Relaxed structures from a DFT study of the reaction H* + H* → H2(g) (recombinative desorption) at the two atoms of one dimer (Si-H and Si-H) on otherwise clean Si(001)-2×1, with one As atom in the nearest like top site that isn't bonded to the site

They can include metastable forms and reference structures, such as a clean host or a free molecule. Learned potentials proposed many of the starting structures, and made any amorphous part.

A slab (AsH34Si111, net moment 1 μB), relaxed in r2SCAN+rVV10 with the first 64 atoms held:
146
Lattice="15.3748 0 0 0 15.3748 0 0 0 22.5" pbc="T T F"
H 1.922 0.789 6
H 5.766 0.789 6
H 9.609 0.789 6
H 13.453 0.789 6
H 1.922 3.055 6
H 5.766 3.055 6
H 9.609 3.055 6
H 13.453 3.055 6
H 1.922 4.633 6
H 5.766 4.633 6
H 9.609 4.633 6
H 13.453 4.633 6
H 1.922 6.899 6
H 5.766 6.899 6
H 9.609 6.899 6
H 13.453 6.899 6
H 1.922 8.476 6
H 5.766 8.476 6
H 9.609 8.476 6
H 13.453 8.476 6
H 1.922 10.742 6
H 5.766 10.742 6
H 9.609 10.742 6
H 13.453 10.742 6
H 1.922 12.32 6
H 5.766 12.32 6
H 9.609 12.32 6
H 13.453 12.32 6
H 1.922 14.586 6
H 5.766 14.586 6
H 9.609 14.586 6
H 13.453 14.586 6
Si 1.922 1.922 6.968
Si 5.766 1.922 6.968
Si 9.609 1.922 6.968
Si 13.453 1.922 6.968
Si 1.922 5.766 6.968
Si 5.766 5.766 6.968
Si 9.609 5.766 6.968
Si 13.453 5.766 6.968
Si 1.922 9.609 6.968
Si 5.766 9.609 6.968
Si 9.609 9.609 6.968
Si 13.453 9.609 6.968
Si 1.922 13.453 6.968
Si 5.766 13.453 6.968
Si 9.609 13.453 6.968
Si 13.453 13.453 6.968
Si 0 1.922 8.327
Si 3.844 1.922 8.327
Si 7.687 1.922 8.327
Si 11.531 1.922 8.327
Si 0 5.766 8.327
Si 3.844 5.766 8.327
Si 7.687 5.766 8.327
Si 11.531 5.766 8.327
Si 0 9.609 8.327
Si 3.844 9.609 8.327
Si 7.687 9.609 8.327
Si 11.531 9.609 8.327
Si 0 13.453 8.327
Si 3.844 13.453 8.327
Si 7.687 13.453 8.327
Si 11.531 13.453 8.327
Si 3.906 0 9.682
Si 7.671 -0.001 9.685
Si 11.588 0 9.688
Si 15.352 0.001 9.689
Si 3.862 3.843 9.683
Si 7.637 3.845 9.684
Si 11.56 3.843 9.678
Si 15.316 3.842 9.68
Si 3.905 7.687 9.681
Si 7.66 7.688 9.678
Si 11.584 7.686 9.683
Si 15.355 7.687 9.686
Si 3.865 11.531 9.687
Si 7.631 11.53 9.687
Si 11.545 11.532 9.687
Si 15.314 11.533 9.679
Si 1.951 0 10.94
Si 1.894 3.843 10.94
Si 9.601 3.852 10.937
Si 1.951 7.688 10.941
Si 9.622 7.686 10.933
Si 1.892 11.531 10.939
Si 9.584 11.524 10.958
Si 9.632 15.372 10.954
Si 5.742 3.846 11.134
Si 13.433 3.837 11.137
Si 5.788 7.688 11.142
Si 13.473 7.685 11.139
Si 5.743 11.527 11.147
Si 13.427 11.539 11.134
Si 5.794 15.372 11.141
Si 13.473 0.004 11.152
Si 9.613 5.769 12.248
Si 1.922 1.921 12.268
Si 9.642 1.933 12.254
Si 1.924 5.765 12.266
Si 1.921 9.61 12.267
Si 9.575 9.594 12.264
Si 9.602 13.45 12.284
Si 1.92 13.452 12.266
Si 5.76 1.927 12.541
Si 5.768 5.759 12.547
Si 13.458 5.758 12.54
Si 13.463 9.616 12.533
Si 13.443 1.928 12.564
Si 5.774 9.607 12.557
Si 5.765 13.453 12.554
Si 13.45 13.452 12.556
Si 7.816 2.006 13.744
Si 7.826 5.734 13.749
Si 3.738 1.816 13.805
Si 11.4 1.859 13.804
Si 0.105 2.031 13.804
Si 0.107 5.654 13.8
Si 11.412 5.78 13.756
Si 3.74 5.873 13.801
Si 3.739 9.503 13.799
Si 7.808 9.649 13.804
Si 11.423 9.573 13.756
Si 0.106 9.721 13.803
Si 0.107 13.347 13.804
Si 7.787 13.348 13.82
Si 3.735 13.56 13.802
Si 11.422 13.562 13.817
Si 0.992 0.002 14.536
Si 2.854 3.846 14.539
Si 0.986 7.687 14.531
Si 2.852 11.53 14.536
Si 10.489 11.558 14.54
Si 8.695 15.368 14.553
Si 10.741 3.838 14.881
Si 8.369 7.676 14.982
Si 10.773 7.68 15
Si 10.91 0.018 15.23
As 8.319 3.858 15.203
Si 8.279 11.503 15.239
Si 3.217 -0.001 15.263
Si 0.63 3.844 15.265
Si 3.209 7.689 15.255
Si 0.627 11.533 15.265
H 7.846 7.647 16.38
H 11.335 7.693 16.381

A slab (AsH34Si111, net moment 1 μB), relaxed in r2SCAN+rVV10 with the first 64 atoms held:
146
Lattice="15.3748 0 0 0 15.3748 0 0 0 22.5" pbc="T T F"
H 1.922 0.789 6
H 5.766 0.789 6
H 9.609 0.789 6
H 13.453 0.789 6
H 1.922 3.055 6
H 5.766 3.055 6
H 9.609 3.055 6
H 13.453 3.055 6
H 1.922 4.633 6
H 5.766 4.633 6
H 9.609 4.633 6
H 13.453 4.633 6
H 1.922 6.899 6
H 5.766 6.899 6
H 9.609 6.899 6
H 13.453 6.899 6
H 1.922 8.476 6
H 5.766 8.476 6
H 9.609 8.476 6
H 13.453 8.476 6
H 1.922 10.742 6
H 5.766 10.742 6
H 9.609 10.742 6
H 13.453 10.742 6
H 1.922 12.32 6
H 5.766 12.32 6
H 9.609 12.32 6
H 13.453 12.32 6
H 1.922 14.586 6
H 5.766 14.586 6
H 9.609 14.586 6
H 13.453 14.586 6
Si 1.922 1.922 6.968
Si 5.766 1.922 6.968
Si 9.609 1.922 6.968
Si 13.453 1.922 6.968
Si 1.922 5.766 6.968
Si 5.766 5.766 6.968
Si 9.609 5.766 6.968
Si 13.453 5.766 6.968
Si 1.922 9.609 6.968
Si 5.766 9.609 6.968
Si 9.609 9.609 6.968
Si 13.453 9.609 6.968
Si 1.922 13.453 6.968
Si 5.766 13.453 6.968
Si 9.609 13.453 6.968
Si 13.453 13.453 6.968
Si 0 1.922 8.327
Si 3.844 1.922 8.327
Si 7.687 1.922 8.327
Si 11.531 1.922 8.327
Si 0 5.766 8.327
Si 3.844 5.766 8.327
Si 7.687 5.766 8.327
Si 11.531 5.766 8.327
Si 0 9.609 8.327
Si 3.844 9.609 8.327
Si 7.687 9.609 8.327
Si 11.531 9.609 8.327
Si 0 13.453 8.327
Si 3.844 13.453 8.327
Si 7.687 13.453 8.327
Si 11.531 13.453 8.327
Si 3.868 0.001 9.69
Si 7.629 0.001 9.686
Si 15.314 -0.001 9.68
Si 3.903 3.842 9.677
Si 7.666 3.844 9.681
Si 11.588 3.845 9.68
Si 15.357 3.844 9.686
Si 3.866 7.686 9.687
Si 7.633 7.686 9.682
Si 11.556 7.688 9.68
Si 15.315 7.688 9.68
Si 3.902 11.533 9.679
Si 7.671 11.532 9.686
Si 11.585 11.53 9.689
Si 15.351 11.531 9.688
Si 11.545 15.373 9.686
Si 1.894 0 10.939
Si 1.952 3.843 10.941
Si 9.632 3.852 10.936
Si 1.894 7.688 10.94
Si 9.592 7.685 10.935
Si 1.949 11.532 10.939
Si 9.582 0 10.953
Si 9.631 11.526 10.959
Si 5.784 3.838 11.132
Si 13.474 3.846 11.136
Si 5.749 7.68 11.143
Si 13.431 7.693 11.139
Si 5.788 11.539 11.133
Si 13.473 11.528 11.149
Si 13.426 15.368 11.136
Si 5.747 0.008 11.153
Si 1.925 1.921 12.268
Si 9.585 1.935 12.252
Si 1.924 5.766 12.268
Si 9.613 5.767 12.25
Si 1.919 9.61 12.266
Si 9.636 9.596 12.264
Si 1.92 13.453 12.266
Si 9.605 13.453 12.288
Si 13.467 1.919 12.534
Si 5.77 5.75 12.547
Si 13.455 5.766 12.541
Si 5.752 9.616 12.531
Si 5.781 1.934 12.565
Si 13.44 9.608 12.562
Si 5.765 13.454 12.553
Si 13.449 13.454 12.556
Si 0.11 1.81 13.803
Si 7.835 1.91 13.787
Si 3.742 2.031 13.804
Si 11.424 1.95 13.757
Si 3.741 5.654 13.802
Si 7.826 5.724 13.753
Si 11.41 5.781 13.761
Si 0.105 5.874 13.799
Si 0.102 9.501 13.8
Si 7.788 9.565 13.756
Si 3.734 9.721 13.8
Si 11.401 9.658 13.806
Si 3.735 13.347 13.802
Si 11.424 13.342 13.823
Si 0.106 13.559 13.804
Si 7.783 13.577 13.824
Si 2.854 0.003 14.537
Si 0.986 3.844 14.534
Si 2.859 7.686 14.532
Si 0.989 11.529 14.537
Si 8.712 11.562 14.547
Si 10.494 15.346 14.549
Si 10.688 3.857 14.906
Si 8.422 7.654 14.991
Si 10.826 7.701 14.992
Si 8.278 0.056 15.224
As 8.271 3.839 15.195
Si 10.925 11.505 15.237
Si 3.208 3.843 15.259
Si 0.634 7.688 15.257
Si 3.214 11.533 15.262
Si 0.628 15.373 15.265
H 7.861 7.672 16.373
H 11.349 7.671 16.389
